Relaxed structures from a DFT study of a vacancy of S beside a vacancy of S across the layer in free-standing monolayer 2H-MoS2

They can include metastable forms and reference structures, such as a clean host or a free molecule. Learned potentials proposed many of the starting structures, and made any amorphous part.

A slab (Mo36S70), relaxed in rev-vdW-DF2:
106
Lattice="19.0201 0 0 -9.5101 16.4719 0 0 0 19" pbc="T T F"
S 3.049 1.847 7.938
S 6.305 1.836 7.935
S 9.51 1.834 7.936
S 12.715 1.836 7.933
S 15.973 1.846 7.935
S -1.538 4.462 7.937
S 1.538 4.461 7.938
S 4.738 4.565 7.934
S 7.918 4.572 7.934
S 11.101 4.572 7.933
S 14.283 4.565 7.932
S -3.158 7.288 7.934
S 0 7.282 7.938
S 3.158 7.287 7.935
S 6.334 7.316 7.934
S 9.51 7.32 7.933
S 12.686 7.316 7.933
S -4.758 10.064 7.936
S -1.586 10.053 7.937
S 1.586 10.053 7.937
S 4.758 10.063 7.936
S 7.926 10.072 7.933
S 11.095 10.072 7.933
S -6.363 12.838 7.934
S -3.182 12.816 7.937
S 0 12.811 7.936
S 3.181 12.816 7.936
S 6.363 12.837 7.933
S 9.51 12.831 7.932
S -4.788 15.576 7.938
S -1.596 15.564 7.937
S 1.595 15.564 7.936
S 4.788 15.575 7.936
S -8 15.654 7.936
S 8.001 15.653 7.936
Mo 3.116 0.031 9.501
Mo 6.318 0.009 9.501
Mo 9.51 0.004 9.5
Mo 12.702 0.009 9.499
Mo 15.904 0.03 9.498
Mo 0 0.185 9.499
Mo -1.423 2.651 9.499
Mo 1.424 2.65 9.501
Mo 4.707 2.746 9.501
Mo 7.91 2.743 9.5
Mo 11.111 2.743 9.499
Mo 14.314 2.746 9.499
Mo -3.147 5.447 9.499
Mo 0 5.428 9.5
Mo 3.146 5.447 9.501
Mo 6.329 5.484 9.501
Mo 9.51 5.488 9.5
Mo 12.691 5.484 9.499
Mo -4.746 8.223 9.5
Mo -1.582 8.212 9.5
Mo 1.582 8.212 9.501
Mo 4.746 8.223 9.5
Mo 7.923 8.237 9.5
Mo 11.097 8.237 9.499
Mo -6.347 10.995 9.5
Mo -3.173 10.979 9.5
Mo 0 10.974 9.5
Mo 3.173 10.979 9.5
Mo 6.346 10.995 9.499
Mo 9.51 10.993 9.499
Mo -4.774 13.741 9.5
Mo -1.591 13.73 9.5
Mo 1.591 13.73 9.499
Mo 4.774 13.74 9.499
Mo -7.95 13.768 9.499
Mo 7.95 13.767 9.499
S 3.048 1.846 11.064
S 6.306 1.836 11.066
S 9.511 1.834 11.063
S 12.715 1.836 11.064
S 15.973 1.845 11.062
S -1.539 4.461 11.063
S 1.537 4.46 11.064
S 4.738 4.565 11.068
S 7.919 4.572 11.066
S 11.101 4.572 11.065
S 14.282 4.564 11.066
S -3.159 7.287 11.066
S 0 7.282 11.063
S 3.158 7.287 11.067
S 6.335 7.317 11.067
S 9.51 7.32 11.066
S 12.686 7.316 11.066
S -4.759 10.064 11.063
S -1.586 10.053 11.064
S 1.586 10.053 11.064
S 4.758 10.064 11.064
S 7.926 10.073 11.066
S 11.094 10.072 11.066
S -6.363 12.838 11.065
S -3.182 12.816 11.064
S 0 12.811 11.064
S 3.182 12.817 11.063
S 6.363 12.838 11.065
S 9.51 12.831 11.066
S -4.788 15.575 11.063
S -1.595 15.564 11.064
S 1.596 15.564 11.063
S 4.788 15.575 11.061
S -8.001 15.654 11.063
S 8 15.653 11.061

A slab (Mo36S70, charge -1, net moment 1 μB), relaxed in rev-vdW-DF2:
106
Lattice="19.0201 0 0 -9.5101 16.4719 0 0 0 19" pbc="T T F"
S 3.072 1.82 7.924
S 6.312 1.829 7.933
S 9.509 1.831 7.935
S 12.706 1.837 7.932
S 15.945 1.855 7.934
S 1.523 4.431 7.95
S -1.559 4.48 7.937
S 4.728 4.556 7.935
S 7.912 4.571 7.933
S 11.093 4.575 7.933
S 14.271 4.573 7.932
S -3.163 7.295 7.933
S -0.002 7.279 7.937
S 3.15 7.276 7.936
S 6.328 7.315 7.934
S 9.503 7.325 7.934
S 12.679 7.323 7.933
S -4.756 10.066 7.935
S -1.582 10.051 7.935
S 1.588 10.05 7.936
S 4.758 10.064 7.937
S 7.924 10.08 7.934
S 11.093 10.08 7.933
S -6.353 12.836 7.933
S -3.17 12.81 7.935
S 0.007 12.807 7.935
S 3.185 12.816 7.935
S 9.513 12.844 7.934
S 6.369 12.851 7.935
S -7.966 15.647 7.923
S -4.762 15.561 7.932
S -1.584 15.557 7.935
S 1.599 15.561 7.934
S 4.789 15.579 7.936
S 8.018 15.683 7.947
Mo 3.154 0.009 9.5
Mo 6.333 0 9.5
Mo 9.516 0 9.499
Mo 12.701 0.009 9.498
Mo 15.893 0.044 9.498
Mo 0.088 0.209 9.499
Mo 1.45 2.563 9.5
Mo -1.468 2.675 9.499
Mo 4.713 2.734 9.5
Mo 7.91 2.74 9.499
Mo 11.105 2.744 9.498
Mo 14.297 2.752 9.498
Mo -0.016 5.43 9.5
Mo 3.136 5.432 9.5
Mo 6.322 5.48 9.499
Mo 9.502 5.49 9.498
Mo 12.681 5.49 9.498
Mo 15.86 5.46 9.499
Mo -4.749 8.228 9.499
Mo -1.582 8.214 9.499
Mo 1.577 8.21 9.5
Mo 4.739 8.22 9.499
Mo 7.917 8.241 9.499
Mo 11.092 8.243 9.498
Mo -6.343 10.997 9.499
Mo -3.167 10.976 9.499
Mo 0.004 10.972 9.499
Mo 3.173 10.979 9.499
Mo 6.346 11.003 9.499
Mo 9.51 11.003 9.499
Mo -4.758 13.733 9.499
Mo -1.581 13.724 9.499
Mo 1.595 13.728 9.499
Mo 4.774 13.746 9.498
Mo -7.936 13.769 9.499
Mo 7.958 13.786 9.498
S 8.018 15.683 11.049
S 3.073 1.82 11.077
S 6.313 1.83 11.066
S 9.51 1.831 11.063
S 12.706 1.837 11.065
S 15.944 1.855 11.062
S 1.523 4.432 11.051
S -1.56 4.48 11.062
S 4.729 4.556 11.064
S 7.913 4.571 11.064
S 11.093 4.575 11.064
S 14.27 4.572 11.065
S -3.164 7.295 11.066
S -0.002 7.28 11.062
S 3.151 7.276 11.063
S 6.328 7.315 11.063
S 9.503 7.325 11.063
S 12.679 7.322 11.064
S -4.756 10.066 11.063
S -1.582 10.052 11.064
S 1.589 10.051 11.063
S 4.758 10.065 11.061
S 7.924 10.08 11.063
S 11.092 10.08 11.064
S -6.354 12.836 11.065
S -3.17 12.81 11.064
S 0.007 12.807 11.064
S 3.185 12.816 11.062
S 9.513 12.844 11.063
S 6.369 12.851 11.062
S -7.966 15.647 11.075
S -4.762 15.56 11.068
S -1.583 15.558 11.064
S 1.599 15.562 11.063
S 4.789 15.579 11.061

A slab (Mo36S70, charge -2), relaxed in rev-vdW-DF2:
106
Lattice="19.0201 0 0 -9.5101 16.4719 0 0 0 19" pbc="T T F"
S 3.099 1.791 7.909
S 6.319 1.821 7.934
S 9.511 1.829 7.936
S 12.701 1.839 7.932
S 15.93 1.869 7.94
S -1.579 4.491 7.938
S 4.714 4.547 7.938
S 7.903 4.569 7.936
S 11.084 4.578 7.935
S 14.257 4.58 7.933
S -3.167 7.3 7.933
S -0.007 7.28 7.934
S 3.14 7.265 7.939
S 6.319 7.314 7.937
S 9.496 7.329 7.937
S 12.673 7.329 7.935
S -1.578 10.05 7.935
S 1.59 10.048 7.937
S -4.754 10.066 7.936
S 4.757 10.065 7.939
S 7.92 10.087 7.937
S 11.09 10.087 7.936
S -6.342 12.833 7.934
S -3.157 12.802 7.934
S 0.015 12.803 7.935
S 3.189 12.817 7.937
S 6.374 12.865 7.939
S 9.515 12.859 7.938
S -4.733 15.544 7.925
S -7.925 15.635 7.909
S -1.571 15.55 7.934
S 1.604 15.559 7.934
S 4.789 15.584 7.934
S 1.499 4.398 7.964
S 8.037 15.719 7.963
Mo 12.701 0.008 9.5
Mo 15.875 0.065 9.5
Mo 0.187 0.229 9.5
Mo 1.475 2.469 9.5
Mo -1.48 2.691 9.5
Mo 4.72 2.721 9.5
Mo 7.911 2.736 9.5
Mo 11.101 2.745 9.5
Mo 14.284 2.761 9.5
Mo -0.045 5.439 9.5
Mo 3.118 5.417 9.5
Mo 6.311 5.476 9.5
Mo 9.494 5.491 9.5
Mo 12.67 5.497 9.5
Mo 15.846 5.468 9.5
Mo -4.752 8.231 9.5
Mo -1.582 8.216 9.5
Mo 1.571 8.207 9.5
Mo 4.731 8.218 9.5
Mo 7.909 8.245 9.5
Mo 11.086 8.249 9.5
Mo -6.338 10.997 9.5
Mo -3.161 10.973 9.5
Mo 0.007 10.97 9.5
Mo 3.173 10.98 9.5
Mo 6.343 11.011 9.5
Mo 9.508 11.012 9.5
Mo -4.741 13.724 9.5
Mo -1.57 13.718 9.5
Mo 1.599 13.727 9.5
Mo -7.92 13.767 9.5
Mo 4.774 13.753 9.5
Mo 7.964 13.807 9.5
Mo -6.313 16.455 9.5
Mo -3.161 16.461 9.5
Mo 0.012 16.469 9.5
S 1.499 4.398 11.037
S 8.037 15.718 11.036
S 3.099 1.791 11.091
S 6.319 1.821 11.066
S 9.511 1.829 11.064
S 12.701 1.839 11.067
S 15.93 1.869 11.06
S -1.579 4.491 11.062
S 4.715 4.547 11.062
S 7.904 4.569 11.064
S 11.084 4.578 11.065
S 14.257 4.58 11.066
S -3.168 7.3 11.067
S -0.007 7.28 11.066
S 3.14 7.265 11.061
S 6.319 7.314 11.063
S 9.496 7.329 11.063
S 12.673 7.329 11.065
S -1.578 10.05 11.066
S 1.59 10.048 11.064
S -4.754 10.066 11.064
S 4.757 10.065 11.061
S 7.92 10.087 11.062
S 11.09 10.087 11.064
S -6.343 12.833 11.066
S -3.157 12.802 11.066
S 0.015 12.803 11.065
S 3.189 12.817 11.063
S 6.374 12.865 11.061
S 9.515 12.859 11.062
S -4.733 15.544 11.075
S -7.926 15.635 11.091
S -1.57 15.551 11.066
S 1.604 15.56 11.065
S 4.789 15.584 11.065
